Relaxed structures: IrNiSi4

In IrNiSi4, every Ir atom was replaced by Rh, Pd or Pt. Each began in the structure of IrNiSi4, and the atoms and the lattice relaxed within its symmetry.

IrNiSi4 (R-3m), relaxed in TPSS (VASP):
{"group": "R-3m", "cell": {"a": 3.915, "c": 19.328}, "sites": [["Ir", "3b", 0, 0, 0.5], ["Ni", "3a", 0, 0, 0], ["Si", "6c", 0, 0, 0.1205], ["Si", "6c", 0, 0, 0.3726]]}

IrNiSi4 (R-3m), relaxed in HSE06 (our DFT code):
{"group": "R-3m", "cell": {"a": 3.914, "c": 19.115}, "sites": [["Ir", "3b", 0, 0, 0.5], ["Ni", "3a", 0, 0, 0], ["Si", "6c", 0, 0, 0.1218], ["Si", "6c", 0, 0, 0.3722]]}

RhNiSi4 (R-3m), relaxed in TPSS (VASP):
{"group": "R-3m", "cell": {"a": 3.892, "c": 19.299}, "sites": [["Ni", "3a", 0, 0, 0], ["Rh", "3b", 0, 0, 0.5], ["Si", "6c", 0, 0, 0.1207], ["Si", "6c", 0, 0, 0.3733]]}

RhNiSi4 (R-3m), relaxed in HSE06 (our DFT code):
{"group": "R-3m", "cell": {"a": 3.881, "c": 19.125}, "sites": [["Ni", "3a", 0, 0, 0], ["Rh", "3b", 0, 0, 0.5], ["Si", "6c", 0, 0, 0.1218], ["Si", "6c", 0, 0, 0.3732]]}

PdNiSi4 (R-3m), relaxed in TPSS (VASP):
{"group": "R-3m", "cell": {"a": 3.944, "c": 19.501}, "sites": [["Ni", "3a", 0, 0, 0], ["Pd", "3b", 0, 0, 0.5], ["Si", "6c", 0, 0, 0.119], ["Si", "6c", 0, 0, 0.3708]]}

PdNiSi4 (R-3m), relaxed in HSE06 (our DFT code):
{"group": "R-3m", "cell": {"a": 3.93, "c": 19.433}, "sites": [["Ni", "3a", 0, 0, 0], ["Pd", "3b", 0, 0, 0.5], ["Si", "6c", 0, 0, 0.1192], ["Si", "6c", 0, 0, 0.3713]]}

PtNiSi4 (R-3m), relaxed in TPSS (VASP):
{"group": "R-3m", "cell": {"a": 3.962, "c": 19.421}, "sites": [["Ni", "3a", 0, 0, 0], ["Pt", "3b", 0, 0, 0.5], ["Si", "6c", 0, 0, 0.1192], ["Si", "6c", 0, 0, 0.3699]]}

PtNiSi4 (R-3m), relaxed in OFR2 (VASP):
{"group": "R-3m", "cell": {"a": 3.947, "c": 19.426}, "sites": [["Ni", "3a", 0, 0, 0], ["Pt", "3b", 0, 0, 0.5], ["Si", "6c", 0, 0, 0.1191], ["Si", "6c", 0, 0, 0.3704]]}

PtNiSi4 (R-3m), relaxed in HSE06 (our DFT code):
{"group": "R-3m", "cell": {"a": 3.959, "c": 19.206}, "sites": [["Ni", "3a", 0, 0, 0], ["Pt", "3b", 0, 0, 0.5], ["Si", "6c", 0, 0, 0.1202], ["Si", "6c", 0, 0, 0.3699]]}
